Relaxed structures from a DFT study of a Mo vacancy near the interface of h-BN on monolayer MoS2

They can include metastable forms and reference structures, such as a clean host or a free molecule. Learned potentials proposed many of the starting structures, and made any amorphous part.

A periodic cell (B126Mo25N126S52), relaxed in r2SCAN+rVV10:
329
Lattice="11.4384 0 0 0 19.8119 0 0 0 16.3476" pbc="T T T"
S 5.641 0.511 1.523
S 2.564 1.257 1.519
S 10.922 2.012 1.524
S 7.842 2.789 1.532
S 4.771 3.567 1.525
S 1.683 4.294 1.533
S 10.027 5.034 1.538
S 6.976 5.848 1.536
S 3.861 6.614 1.537
S 0.763 7.292 1.523
S 9.227 8.144 1.547
S 6.161 8.882 1.523
S 3.106 9.623 1.51
S 11.363 10.488 1.528
S 8.305 11.192 1.524
S 5.226 11.944 1.516
S 2.132 12.658 1.529
S 10.469 13.506 1.521
S 7.409 14.242 1.507
S 4.316 14.985 1.51
S 1.248 15.739 1.521
S 9.604 16.519 1.52
S 6.519 17.275 1.518
S 3.44 18.029 1.518
S 0.367 18.786 1.523
S 8.722 19.556 1.524
Mo 4.36 8.425 3.04
Mo 0.326 12.187 3.047
Mo 0.806 0.749 3.08
Mo 9.163 1.514 3.086
Mo 6.081 2.286 3.084
Mo 3.015 3.028 3.076
Mo 11.362 3.775 3.086
Mo 8.274 4.559 3.096
Mo 5.204 5.348 3.085
Mo 2.09 6.071 3.114
Mo 10.536 6.814 3.061
Mo 7.455 7.617 3.092
Mo 9.634 9.958 3.119
Mo 6.548 10.679 3.069
Mo 3.49 11.397 3.102
Mo 8.718 12.98 3.073
Mo 5.656 13.735 3.061
Mo 2.564 14.459 3.072
Mo 10.924 15.259 3.082
Mo 7.843 16.01 3.073
Mo 4.759 16.759 3.071
Mo 1.688 17.516 3.077
Mo 10.043 18.287 3.08
Mo 6.96 19.049 3.079
Mo 3.883 19.803 3.076
S 5.638 0.505 4.636
S 2.567 1.256 4.635
S 10.925 2.007 4.644
S 7.839 2.781 4.646
S 4.764 3.565 4.637
S 1.692 4.264 4.637
S 10.048 5.054 4.639
S 6.968 5.849 4.649
S 3.875 6.64 4.623
S 0.841 7.277 4.649
S 9.231 8.131 4.635
S 6.122 8.898 4.626
S 3.075 9.704 4.627
S 11.298 10.446 4.65
S 8.267 11.212 4.634
S 5.248 11.967 4.622
S 2.116 12.664 4.618
S 10.477 13.479 4.628
S 7.402 14.242 4.631
S 4.321 14.979 4.625
S 1.254 15.738 4.635
S 9.599 16.516 4.637
S 6.516 17.269 4.631
S 3.444 18.025 4.632
S 0.369 18.783 4.635
S 8.72 19.549 4.639
N 1.113 1.332 7.949
B 1.386 2.747 7.937
N 2.748 3.219 7.934
N 0.296 3.691 7.937
B 3.02 4.635 7.943
B 0.569 5.107 7.949
N 6.832 11.238 7.936
B 7.105 12.653 7.926
N 8.468 13.125 7.923
N 6.015 13.597 7.925
B 8.74 14.54 7.936
B 6.288 15.013 7.94
N 10.101 15.012 7.946
N 7.65 15.485 7.946
N 2.748 16.427 7.948
B 2.204 0.389 7.959
N 3.566 0.86 7.979
B 11.189 0.861 7.982
B 8.739 1.332 8.042
B 6.288 1.803 8.037
N 10.1 1.804 8.005
B 3.838 2.275 7.97
N 7.649 2.275 8.044
N 5.199 2.746 7.998
B 10.373 3.219 7.973
B 7.922 3.69 8
B 5.471 4.162 7.974
N 9.283 4.162 7.976
N 6.833 4.633 7.977
N 4.382 5.106 7.952
N 1.931 5.579 7.952
B 9.557 5.578 7.963
B 7.105 6.05 7.957
N 10.918 6.05 7.968
B 4.653 6.523 7.966
N 8.467 6.521 7.954
B 2.203 6.995 7.994
N 6.016 6.993 7.955
N 3.565 7.466 7.998
B 11.192 7.465 7.998
N 1.114 7.937 8.032
B 8.741 7.937 7.964
B 6.288 8.409 7.961
N 10.102 8.408 7.997
B 3.836 8.881 8.014
N 7.651 8.88 7.951
N 5.198 9.352 7.985
B 10.376 9.823 8.008
B 7.923 10.295 7.95
B 5.47 10.766 7.969
N 9.285 10.766 7.971
B 3.019 11.237 8.028
B 0.569 11.708 8.028
N 4.381 11.71 7.987
N 1.93 12.181 8.031
B 9.558 12.181 7.96
N 10.919 12.652 7.989
B 4.653 13.124 7.958
B 2.202 13.595 7.988
N 3.564 14.068 7.963
B 11.191 14.067 7.966
N 1.114 14.539 7.967
B 3.837 15.483 7.952
B 1.386 15.955 7.951
N 5.199 15.956 7.955
B 10.373 16.428 7.963
N 0.296 16.899 7.953
B 7.923 16.9 7.991
B 5.472 17.371 7.992
N 9.284 17.372 7.997
B 3.021 17.842 7.961
N 6.834 17.843 8.024
B 0.569 18.315 7.963
N 4.383 18.314 7.993
N 1.931 18.786 7.955
B 9.556 18.787 8.02
N 10.917 19.258 7.992
B 4.656 19.729 8.011
N 6.016 0.389 8.053
B 1.386 9.352 8.052
N 2.748 9.823 8.056
N 0.297 10.295 8.054
B 7.106 19.258 8.053
N 8.467 19.73 8.06
N 7.106 12.654 11.249
N 4.655 13.126 11.248
B 8.468 13.125 11.249
N 2.204 13.597 11.249
B 6.017 13.597 11.248
B 3.566 14.069 11.248
N 11.191 14.069 11.25
B 1.115 14.54 11.249
N 8.74 14.54 11.249
N 6.289 15.012 11.248
B 10.102 15.012 11.249
N 3.838 15.484 11.248
B 7.651 15.484 11.249
N 1.387 15.956 11.249
B 5.2 15.956 11.248
B 2.749 16.427 11.249
N 10.374 16.427 11.25
N 7.923 16.899 11.25
N 5.472 17.371 11.249
N 2.204 0.389 11.254
B 6.017 0.389 11.254
B 3.566 0.861 11.254
N 11.191 0.861 11.255
B 1.114 1.333 11.255
N 8.74 1.333 11.256
N 6.289 1.804 11.256
B 10.102 1.805 11.256
N 3.838 2.276 11.256
B 7.651 2.276 11.257
N 1.387 2.748 11.257
B 5.2 2.748 11.257
B 2.749 3.22 11.257
N 10.374 3.22 11.258
B 0.297 3.692 11.258
N 7.923 3.691 11.258
N 5.472 4.163 11.258
B 9.285 4.163 11.259
N 3.021 4.634 11.258
B 6.834 4.635 11.259
N 0.57 5.106 11.259
B 4.383 5.106 11.258
B 1.932 5.578 11.258
N 9.557 5.578 11.259
N 7.106 6.05 11.259
B 10.919 6.05 11.259
N 4.655 6.521 11.258
B 8.468 6.522 11.259
N 2.204 6.993 11.258
B 6.017 6.993 11.258
B 3.566 7.465 11.257
N 11.191 7.465 11.258
B 1.115 7.937 11.257
N 8.74 7.936 11.257
N 6.289 8.408 11.256
B 10.102 8.408 11.256
N 3.838 8.88 11.255
B 7.651 8.88 11.255
N 1.387 9.351 11.255
B 5.199 9.351 11.254
B 2.748 9.823 11.254
N 10.374 9.823 11.254
B 0.297 10.295 11.254
N 7.923 10.295 11.253
N 5.472 10.767 11.252
B 9.285 10.767 11.252
N 3.021 11.239 11.251
B 6.834 11.238 11.251
N 0.57 11.71 11.252
B 4.382 11.71 11.25
B 1.931 12.182 11.251
N 9.557 12.182 11.251
B 10.919 12.653 11.251
B 0.298 16.899 11.25
B 9.285 17.371 11.25
N 3.021 17.843 11.25
B 6.834 17.843 11.25
N 0.57 18.314 11.251
B 4.383 18.314 11.251
B 1.932 18.786 11.252
N 9.557 18.786 11.252
N 7.106 19.258 11.252
B 10.919 19.258 11.253
N 4.655 19.729 11.253
B 8.468 19.729 11.254
N 8.466 19.729 14.448
B 2.203 0.388 14.548
N 6.016 0.388 14.454
N 3.566 0.859 14.529
B 11.189 0.86 14.527
B 8.738 1.331 14.47
B 6.288 1.802 14.476
N 10.099 1.803 14.508
B 3.838 2.274 14.542
N 7.649 2.274 14.473
N 5.199 2.745 14.516
B 10.372 3.218 14.544
B 7.921 3.689 14.519
B 5.471 4.161 14.542
N 9.283 4.161 14.543
N 6.832 4.633 14.543
B 4.653 6.522 14.55
B 2.203 6.994 14.522
N 3.564 7.465 14.518
B 11.192 7.465 14.521
N 1.114 7.936 14.484
N 10.102 8.407 14.518
B 3.836 8.88 14.498
B 1.386 9.351 14.458
N 5.198 9.351 14.526
N 2.747 9.823 14.45
B 10.375 9.822 14.501
N 0.297 10.293 14.455
B 5.47 10.766 14.534
N 9.285 10.765 14.531
B 3.019 11.236 14.471
B 0.569 11.707 14.476
N 4.38 11.709 14.509
N 1.93 12.18 14.468
B 9.557 12.18 14.54
N 10.918 12.651 14.514
B 4.653 13.123 14.536
B 2.202 13.594 14.509
N 3.564 14.067 14.53
B 11.19 14.066 14.533
N 1.113 14.538 14.531
B 3.837 15.482 14.542
N 7.65 15.484 14.549
B 1.385 15.954 14.547
N 5.199 15.955 14.539
N 2.748 16.426 14.55
B 10.373 16.427 14.536
N 0.296 16.898 14.547
B 7.922 16.899 14.507
B 5.472 17.37 14.505
N 9.284 17.371 14.503
B 3.021 17.841 14.539
N 6.833 17.842 14.475
B 0.568 18.314 14.54
N 4.383 18.313 14.508
N 1.931 18.785 14.548
B 9.555 18.786 14.485
B 7.105 19.257 14.452
N 10.917 19.257 14.513
B 4.655 19.728 14.494
N 1.113 1.331 14.561
B 1.385 2.746 14.576
N 2.748 3.218 14.58
N 0.296 3.69 14.579
B 3.02 4.634 14.571
B 0.569 5.106 14.569
N 4.382 5.105 14.563
N 1.931 5.578 14.563
B 9.557 5.577 14.557
B 7.105 6.048 14.562
N 10.918 6.049 14.554
N 8.467 6.52 14.566
N 6.015 6.993 14.562
B 8.741 7.936 14.551
B 6.288 8.408 14.553
N 7.65 8.879 14.559
B 7.923 10.294 14.554
N 6.832 11.237 14.565
B 7.105 12.652 14.572
N 8.467 13.124 14.574
N 6.015 13.596 14.569
B 8.739 14.54 14.56
B 6.288 15.011 14.554
N 10.101 15.011 14.552

A periodic cell (B126Mo25N126S52, charge +1, net moment 3 μB), relaxed in r2SCAN+rVV10:
329
Lattice="11.4384 0 0 0 19.8119 0 0 0 16.3476" pbc="T T T"
S 4.889 0.425 1.522
S 1.815 1.181 1.521
S 10.171 1.941 1.521
S 7.09 2.71 1.522
S 4.02 3.471 1.522
S 0.938 4.22 1.52
S 9.297 4.978 1.52
S 6.222 5.759 1.52
S 3.137 6.515 1.519
S 8.449 8.057 1.534
S 5.347 8.799 1.522
S 7.502 11.12 1.516
S 4.446 11.857 1.522
S 1.342 12.589 1.532
S 9.694 13.412 1.516
S 6.629 14.16 1.521
S 3.551 14.904 1.521
S 0.485 15.662 1.523
S 8.839 16.44 1.522
S 5.759 17.195 1.522
S 2.686 17.949 1.523
S 11.048 18.709 1.522
S 7.964 19.478 1.522
S 0.065 7.294 1.579
S 2.223 9.55 1.583
S 10.564 10.371 1.563
Mo 0.054 0.675 3.079
Mo 8.41 1.441 3.079
Mo 5.333 2.203 3.079
Mo 2.262 2.956 3.079
Mo 10.615 3.714 3.08
Mo 7.53 4.488 3.08
Mo 4.461 5.252 3.08
Mo 1.391 5.988 3.08
Mo 9.767 6.736 3.079
Mo 6.675 7.53 3.08
Mo 3.591 8.284 3.08
Mo 8.819 9.875 3.079
Mo 5.761 10.587 3.08
Mo 2.706 11.316 3.08
Mo 10.988 12.143 3.08
Mo 7.944 12.893 3.08
Mo 4.872 13.643 3.08
Mo 1.797 14.382 3.08
Mo 10.158 15.173 3.079
Mo 7.079 15.93 3.079
Mo 4 16.68 3.08
Mo 0.926 17.439 3.079
Mo 9.285 18.21 3.079
Mo 6.205 18.97 3.079
Mo 3.13 19.726 3.079
S 4.889 0.425 4.637
S 1.815 1.181 4.638
S 10.171 1.94 4.638
S 7.09 2.71 4.637
S 4.02 3.471 4.637
S 0.938 4.219 4.64
S 9.297 4.978 4.639
S 6.222 5.759 4.639
S 3.137 6.515 4.64
S 0.065 7.292 4.582
S 8.449 8.057 4.625
S 5.348 8.799 4.638
S 2.224 9.55 4.578
S 10.564 10.371 4.596
S 7.502 11.12 4.643
S 4.445 11.856 4.638
S 1.342 12.589 4.627
S 9.694 13.413 4.643
S 6.629 14.16 4.639
S 3.551 14.904 4.638
S 0.485 15.662 4.636
S 8.839 16.44 4.638
S 5.759 17.195 4.637
S 2.686 17.949 4.636
S 11.048 18.709 4.637
S 7.964 19.478 4.637
N 5.434 2.771 7.941
B 5.706 4.186 7.933
B 3.254 4.657 7.948
N 7.068 4.658 7.938
N 4.616 5.13 7.922
N 2.165 5.601 7.945
B 7.34 6.073 7.943
N 11.152 6.072 7.941
B 4.889 6.545 7.942
N 8.702 6.545 7.939
B 2.438 7.017 7.942
N 6.251 7.018 7.948
B 11.425 7.489 7.928
N 1.349 7.96 7.932
B 8.974 7.961 7.946
N 10.335 8.432 7.926
B 1.621 9.375 7.947
B 10.609 9.847 7.933
N 0.532 10.319 7.936
N 9.518 10.791 7.946
B 0.804 11.734 7.947
B 9.79 12.207 7.946
N 11.153 12.677 7.925
B 11.425 14.093 7.928
N 1.349 14.564 7.936
N 10.335 15.037 7.922
B 1.621 15.98 7.948
B 10.608 16.453 7.947
B 2.437 0.414 8.005
N 6.251 0.413 7.963
N 3.799 0.885 7.973
N 1.348 1.357 8.041
B 8.975 1.356 8.03
B 6.524 1.828 7.967
B 4.071 2.3 7.963
N 7.886 2.299 7.995
B 1.62 2.771 8.017
N 2.981 3.243 7.972
B 10.608 3.242 8.031
N 0.53 3.715 8.017
B 8.158 3.714 7.98
N 9.519 4.186 7.995
B 0.803 5.128 7.969
B 9.79 5.6 7.959
N 3.8 7.489 7.952
B 6.522 8.433 7.985
B 4.073 8.904 7.987
N 7.884 8.905 7.974
N 5.434 9.376 8.018
N 2.983 9.847 7.979
B 8.156 10.319 7.987
B 5.705 10.791 8.041
B 3.256 11.263 8.008
N 7.067 11.263 8.029
N 4.616 11.734 8.047
N 2.166 12.205 7.979
B 7.339 12.678 8.013
B 4.888 13.149 8.032
N 8.7 13.149 7.966
B 2.438 13.621 7.976
N 6.25 13.62 8.023
N 3.8 14.092 8.001
B 8.973 14.565 7.95
B 6.522 15.036 7.986
B 4.072 15.507 7.976
N 7.884 15.508 7.958
N 5.433 15.979 7.969
N 2.983 16.451 7.954
N 0.532 16.924 7.953
B 8.157 16.924 7.96
B 5.706 17.395 7.956
N 9.519 17.396 7.966
B 3.254 17.867 7.964
N 7.068 17.867 7.957
B 0.804 18.34 7.995
N 4.616 18.338 7.951
N 2.165 18.811 7.99
B 9.792 18.811 8.009
B 7.341 19.282 7.978
N 11.153 19.282 8.032
B 4.889 19.754 7.96
N 8.703 19.753 8.014
B 11.425 0.885 8.053
N 10.336 1.828 8.059
N 2.437 0.413 11.253
B 6.25 0.413 11.253
B 3.799 0.884 11.253
N 11.425 0.884 11.253
B 1.348 1.356 11.253
N 8.973 1.356 11.253
N 6.522 1.828 11.253
B 10.335 1.828 11.253
N 4.071 2.3 11.253
B 7.884 2.3 11.253
N 1.62 2.772 11.253
B 5.433 2.771 11.253
B 2.982 3.243 11.253
N 10.607 3.243 11.253
B 0.531 3.715 11.253
N 8.156 3.715 11.253
N 5.705 4.187 11.253
B 9.518 4.186 11.254
N 3.254 4.659 11.254
B 7.067 4.658 11.253
N 0.803 5.13 11.254
B 4.616 5.13 11.253
B 2.165 5.602 11.254
N 9.791 5.602 11.254
N 7.34 6.074 11.254
B 11.152 6.073 11.254
N 4.888 6.545 11.253
B 8.701 6.545 11.254
N 2.437 7.017 11.254
B 6.25 7.017 11.254
B 3.799 7.489 11.253
N 11.425 7.489 11.254
B 1.348 7.96 11.254
N 8.974 7.96 11.254
N 6.523 8.432 11.254
B 10.335 8.432 11.254
N 4.071 8.904 11.253
B 7.884 8.904 11.254
N 1.62 9.376 11.254
B 5.433 9.375 11.254
B 2.982 9.847 11.254
N 10.608 9.847 11.254
B 0.531 10.319 11.254
N 8.157 10.319 11.254
N 5.705 10.791 11.254
B 9.518 10.791 11.254
N 3.254 11.262 11.254
B 7.067 11.263 11.254
N 0.803 11.734 11.254
B 4.616 11.734 11.254
B 2.165 12.206 11.254
N 9.791 12.206 11.253
N 7.34 12.678 11.254
B 11.152 12.678 11.253
N 4.888 13.149 11.254
B 8.701 13.149 11.253
N 2.437 13.621 11.253
B 6.25 13.621 11.253
B 3.799 14.093 11.253
N 11.425 14.092 11.253
B 1.348 14.564 11.253
N 8.974 14.564 11.253
N 6.522 15.036 11.253
B 10.335 15.036 11.253
N 4.071 15.508 11.253
B 7.884 15.508 11.253
N 1.62 15.979 11.253
B 5.433 15.98 11.253
B 2.982 16.451 11.253
N 10.608 16.451 11.253
B 0.531 16.923 11.253
N 8.156 16.923 11.253
N 5.705 17.395 11.253
B 9.518 17.395 11.253
N 3.254 17.866 11.253
B 7.067 17.866 11.253
N 0.803 18.338 11.253
B 4.616 18.338 11.253
B 2.165 18.81 11.253
N 9.79 18.809 11.253
N 7.339 19.281 11.253
B 11.152 19.281 11.253
N 4.888 19.753 11.253
B 8.701 19.753 11.253
N 10.334 1.828 14.447
B 2.435 0.414 14.501
N 6.25 0.413 14.544
N 3.797 0.885 14.533
B 11.423 0.885 14.454
N 1.346 1.357 14.466
B 8.973 1.356 14.477
B 6.522 1.828 14.539
B 4.069 2.3 14.544
N 7.884 2.299 14.511
B 1.618 2.771 14.49
N 2.979 3.243 14.535
B 10.606 3.242 14.476
N 0.529 3.715 14.49
B 8.156 3.714 14.527
N 9.517 4.186 14.512
B 0.801 5.128 14.538
B 9.789 5.6 14.548
B 6.521 8.433 14.522
B 4.071 8.904 14.52
N 7.882 8.905 14.533
N 5.432 9.376 14.489
N 2.981 9.847 14.528
B 8.154 10.319 14.52
B 5.704 10.791 14.466
B 3.254 11.263 14.499
N 7.065 11.263 14.478
N 4.615 11.734 14.46
N 2.164 12.205 14.528
B 7.337 12.678 14.494
B 4.887 13.149 14.475
N 8.698 13.149 14.542
B 2.437 13.621 14.531
N 6.248 13.62 14.483
N 3.798 14.092 14.506
B 6.52 15.036 14.52
B 4.07 15.508 14.53
N 7.882 15.508 14.548
N 5.431 15.979 14.537
B 8.155 16.924 14.546
B 5.704 17.395 14.55
N 9.518 17.396 14.54
B 3.252 17.867 14.542
N 7.066 17.867 14.549
B 0.802 18.34 14.511
N 2.163 18.811 14.516
B 9.79 18.811 14.498
B 7.34 19.282 14.528
N 11.152 19.282 14.474
B 4.887 19.754 14.546
N 8.701 19.754 14.492
N 5.432 2.771 14.566
B 5.704 4.186 14.573
B 3.252 4.657 14.56
N 7.067 4.658 14.569
N 4.614 5.13 14.585
N 2.163 5.601 14.563
B 7.338 6.073 14.564
N 11.15 6.072 14.567
B 4.887 6.545 14.565
N 8.7 6.545 14.568
B 2.436 7.017 14.565
N 6.249 7.018 14.559
N 3.798 7.489 14.555
B 11.423 7.489 14.579
N 1.347 7.96 14.575
B 8.972 7.961 14.561
N 10.334 8.432 14.581
B 1.619 9.375 14.56
B 10.607 9.847 14.574
N 0.53 10.319 14.572
N 9.516 10.791 14.561
B 0.803 11.734 14.56
B 9.788 12.207 14.561
N 11.151 12.677 14.582
B 11.424 14.093 14.579
N 1.347 14.564 14.57
B 8.971 14.565 14.557
N 10.334 15.037 14.585
B 1.619 15.98 14.558
N 2.981 16.451 14.552
B 10.607 16.453 14.559
N 0.53 16.924 14.553
N 4.615 18.338 14.555

A periodic cell (B126Mo25N126S52, charge +2, net moment 2 μB), relaxed in r2SCAN+rVV10:
329
Lattice="11.4384 0 0 0 19.8119 0 0 0 16.3476" pbc="T T T"
S 4.733 0.044 1.515
S 1.66 0.793 1.513
S 10.013 1.55 1.508
S 6.932 2.323 1.51
S 3.869 3.085 1.51
S 0.786 3.805 1.505
S 9.128 4.574 1.502
S 6.071 5.383 1.513
S 2.984 6.133 1.512
S 11.328 6.779 1.5
S 8.293 7.678 1.51
S 5.192 8.431 1.51
S 10.342 10.039 1.531
S 7.299 10.756 1.542
S 4.271 11.497 1.529
S 9.534 13.039 1.534
S 6.466 13.796 1.525
S 3.39 14.543 1.537
S 0.32 15.304 1.522
S 8.677 16.075 1.52
S 5.602 16.826 1.52
S 2.527 17.577 1.52
S 10.889 18.338 1.516
S 7.807 19.103 1.513
S 1.176 12.241 1.55
S 1.718 9.084 2.139
Mo 8.671 9.505 3.047
Mo 11.335 0.296 3.072
Mo 8.253 1.06 3.07
Mo 5.178 1.818 3.071
Mo 2.113 2.564 3.071
Mo 10.457 3.32 3.065
Mo 7.373 4.099 3.066
Mo 4.307 4.862 3.07
Mo 1.218 5.569 3.067
Mo 9.603 6.34 3.051
Mo 6.529 7.163 3.071
Mo 3.543 7.835 3.098
Mo 5.552 10.205 3.101
Mo 2.57 11.107 3.118
Mo 10.814 11.779 3.128
Mo 7.772 12.538 3.09
Mo 4.719 13.28 3.096
Mo 1.622 14.036 3.095
Mo 9.996 14.821 3.082
Mo 6.918 15.567 3.083
Mo 3.845 16.32 3.083
Mo 0.765 17.076 3.079
Mo 9.126 17.845 3.075
Mo 6.051 18.598 3.075
Mo 2.974 19.349 3.075
S 1.839 9.101 4.221
S 4.734 0.049 4.633
S 1.659 0.798 4.633
S 10.012 1.557 4.631
S 6.935 2.328 4.628
S 3.871 3.084 4.631
S 0.78 3.81 4.631
S 9.134 4.59 4.62
S 6.076 5.379 4.625
S 2.987 6.111 4.646
S 11.331 6.848 4.571
S 8.314 7.68 4.6
S 10.386 10.053 4.629
S 7.338 10.736 4.631
S 3.393 14.556 4.645
S 0.314 15.318 4.647
S 8.678 16.085 4.64
S 5.603 16.835 4.641
S 2.525 17.585 4.638
S 10.887 18.345 4.635
S 7.808 19.108 4.634
S 5.215 8.41 4.674
S 4.293 11.509 4.687
S 1.188 12.269 4.678
S 9.517 13.077 4.654
S 6.471 13.805 4.655
N 6.301 0.532 7.949
N 5.483 2.89 7.95
B 5.756 4.304 7.943
N 7.118 4.777 7.947
N 4.666 5.249 7.93
B 7.39 6.191 7.937
B 4.939 6.663 7.917
N 8.752 6.663 7.946
B 2.487 7.134 7.922
N 6.301 7.136 7.911
B 0.035 7.608 7.924
N 3.849 7.608 7.905
N 1.398 8.079 7.891
B 9.024 8.079 7.935
B 6.573 8.551 7.936
N 10.385 8.551 7.92
B 4.123 9.023 7.921
N 7.935 9.024 7.94
B 1.67 9.495 7.903
N 5.484 9.496 7.949
N 3.033 9.967 7.905
B 10.657 9.966 7.922
N 0.581 10.439 7.911
B 0.853 11.855 7.945
N 10.384 15.155 7.95
B 10.658 16.571 7.94
N 0.581 17.042 7.93
N 9.568 17.514 7.943
B 4.938 0.06 7.955
N 8.752 0.061 7.968
B 2.487 0.533 7.98
B 0.037 1.005 8.009
N 3.849 1.005 7.963
N 1.398 1.477 8.015
B 9.025 1.475 7.996
B 6.573 1.947 7.959
N 10.386 1.948 8.028
B 4.121 2.419 7.97
N 7.935 2.419 7.983
B 1.67 2.891 8.024
N 3.031 3.363 7.995
B 10.658 3.362 8.035
N 0.581 3.835 8.04
B 8.208 3.833 7.986
N 9.569 4.306 8.013
B 3.304 4.777 7.968
B 0.854 5.248 7.997
N 2.214 5.721 7.968
B 9.84 5.719 7.98
N 11.202 6.192 7.969
B 8.206 10.439 7.97
B 5.756 10.911 8.005
N 9.567 10.911 7.951
B 3.305 11.383 7.974
N 7.117 11.382 8.015
N 4.666 11.853 8.029
N 2.216 12.325 7.973
B 9.84 12.327 7.971
B 7.389 12.798 8.04
N 11.202 12.797 7.95
N 8.75 13.269 8.01
B 2.489 13.741 7.997
B 0.036 14.213 7.955
N 3.849 14.211 8.04
N 1.399 14.683 7.961
B 9.022 14.685 7.993
B 6.572 15.155 8.042
B 4.122 15.627 8.019
N 7.933 15.627 8.007
B 1.671 16.099 7.956
N 5.483 16.098 8.026
N 3.033 16.569 7.975
B 8.206 17.042 7.973
B 5.755 17.513 7.985
B 3.305 17.985 7.964
N 7.117 17.985 7.967
B 0.854 18.458 7.951
N 4.666 18.457 7.961
N 2.215 18.93 7.957
B 9.841 18.93 7.96
B 7.39 19.4 7.959
N 11.203 19.402 7.968
B 4.939 13.269 8.057
N 6.3 13.74 8.07
B 8.756 0.047 11.25
N 2.492 0.519 11.25
B 6.305 0.518 11.249
N 0.041 0.991 11.248
B 3.854 0.991 11.249
B 1.403 1.462 11.248
N 9.028 1.462 11.247
N 6.577 1.934 11.246
B 10.391 1.933 11.246
N 4.126 2.406 11.246
B 7.939 2.406 11.245
N 1.676 2.878 11.245
B 5.488 2.877 11.245
B 3.037 3.349 11.245
N 10.663 3.349 11.244
B 0.586 3.821 11.244
N 8.211 3.821 11.244
N 5.761 4.293 11.245
B 9.573 4.292 11.244
N 3.31 4.764 11.245
B 7.123 4.764 11.244
N 0.859 5.236 11.243
B 4.671 5.236 11.245
B 2.22 5.707 11.245
N 9.846 5.708 11.244
N 7.395 6.18 11.245
B 11.208 6.179 11.243
N 4.944 6.651 11.247
B 8.757 6.651 11.245
N 2.493 7.123 11.247
B 6.305 7.123 11.248
N 0.042 7.595 11.243
B 3.855 7.594 11.249
B 1.403 8.067 11.247
N 9.029 8.066 11.247
B 10.39 8.538 11.247
N 4.943 0.047 11.25
N 6.578 8.538 11.252
N 4.126 9.01 11.253
B 7.94 9.01 11.252
N 1.675 9.482 11.252
B 5.489 9.482 11.255
B 3.037 9.953 11.255
N 10.663 9.953 11.251
B 0.586 10.425 11.254
N 8.212 10.425 11.257
N 5.76 10.896 11.26
B 9.573 10.897 11.256
N 3.309 11.368 11.261
B 7.122 11.369 11.26
N 0.858 11.84 11.259
B 4.671 11.84 11.262
B 2.22 12.313 11.261
N 9.846 12.312 11.259
N 7.395 12.783 11.262
B 11.207 12.784 11.26
N 4.943 13.255 11.263
B 8.756 13.255 11.261
N 2.492 13.727 11.263
B 6.305 13.728 11.262
N 0.041 14.198 11.261
B 3.853 14.199 11.263
B 1.403 14.67 11.261
N 9.028 14.67 11.261
N 6.577 15.142 11.261
B 10.39 15.143 11.26
N 4.126 15.614 11.261
B 7.939 15.614 11.26
N 1.675 16.085 11.26
B 5.488 16.085 11.259
B 3.037 16.558 11.259
N 10.663 16.557 11.258
B 0.585 17.029 11.257
N 8.211 17.029 11.257
N 5.76 17.501 11.256
B 9.573 17.5 11.256
N 3.309 17.972 11.255
B 7.122 17.973 11.255
N 0.858 18.444 11.254
B 4.671 18.444 11.254
B 2.22 18.915 11.253
N 9.846 18.916 11.252
N 7.394 19.388 11.251
B 11.208 19.388 11.251
B 10.645 3.358 14.448
N 0.568 3.831 14.446
B 4.926 0.056 14.545
N 8.739 0.057 14.528
B 2.474 0.529 14.519
N 6.288 0.528 14.547
B 0.024 1.001 14.485
N 3.836 1.001 14.534
N 1.385 1.473 14.48
B 9.012 1.472 14.493
B 6.561 1.943 14.531
N 10.373 1.944 14.459
B 4.109 2.415 14.523
N 7.923 2.415 14.503
B 1.657 2.886 14.467
N 5.47 2.887 14.541
N 3.018 3.359 14.497
B 8.195 3.829 14.497
B 5.743 4.3 14.546
N 9.556 4.301 14.465
B 3.291 4.772 14.524
N 7.105 4.772 14.537
B 0.841 5.244 14.487
N 2.201 5.717 14.525
B 9.826 5.715 14.498
N 11.189 6.188 14.507
N 8.739 6.659 14.537
B 8.193 10.435 14.537
B 5.743 10.907 14.516
N 7.104 11.378 14.501
N 4.653 11.849 14.503
B 9.827 12.323 14.549
B 7.376 12.794 14.484
B 4.926 13.265 14.473
N 8.737 13.265 14.515
B 2.476 13.737 14.531
N 6.287 13.736 14.456
N 3.837 14.207 14.488
B 9.009 14.681 14.53
B 6.559 15.152 14.479
B 4.109 15.623 14.5
N 7.92 15.623 14.512
N 5.47 16.094 14.49
N 3.02 16.566 14.539
B 8.193 17.038 14.538
B 5.742 17.509 14.524
B 3.292 17.982 14.544
N 7.104 17.981 14.539
N 4.653 18.453 14.544
N 2.203 18.926 14.548
B 9.828 18.926 14.543
B 7.378 19.397 14.54
N 11.19 19.398 14.533
N 4.653 5.245 14.563
B 7.377 6.187 14.55
B 4.926 6.659 14.579
B 2.474 7.13 14.573
N 6.288 7.132 14.584
B 0.022 7.604 14.562
N 3.836 7.603 14.595
N 1.385 8.075 14.603
B 9.011 8.075 14.555
B 6.56 8.547 14.566
N 10.372 8.547 14.573
B 4.109 9.019 14.587
N 7.921 9.019 14.559
B 1.657 9.491 14.604
N 5.471 9.492 14.562
N 3.02 9.963 14.608
B 10.644 9.962 14.582
N 0.568 10.434 14.601
N 9.555 10.907 14.556
B 3.292 11.379 14.552
B 0.84 11.851 14.579
N 2.203 12.321 14.557
N 11.189 12.793 14.576
B 0.023 14.209 14.57
N 1.386 14.679 14.563
N 10.371 15.151 14.571
B 1.658 16.095 14.561
B 10.645 16.567 14.575
N 0.569 17.039 14.583
N 9.555 17.511 14.567
B 0.841 18.454 14.555
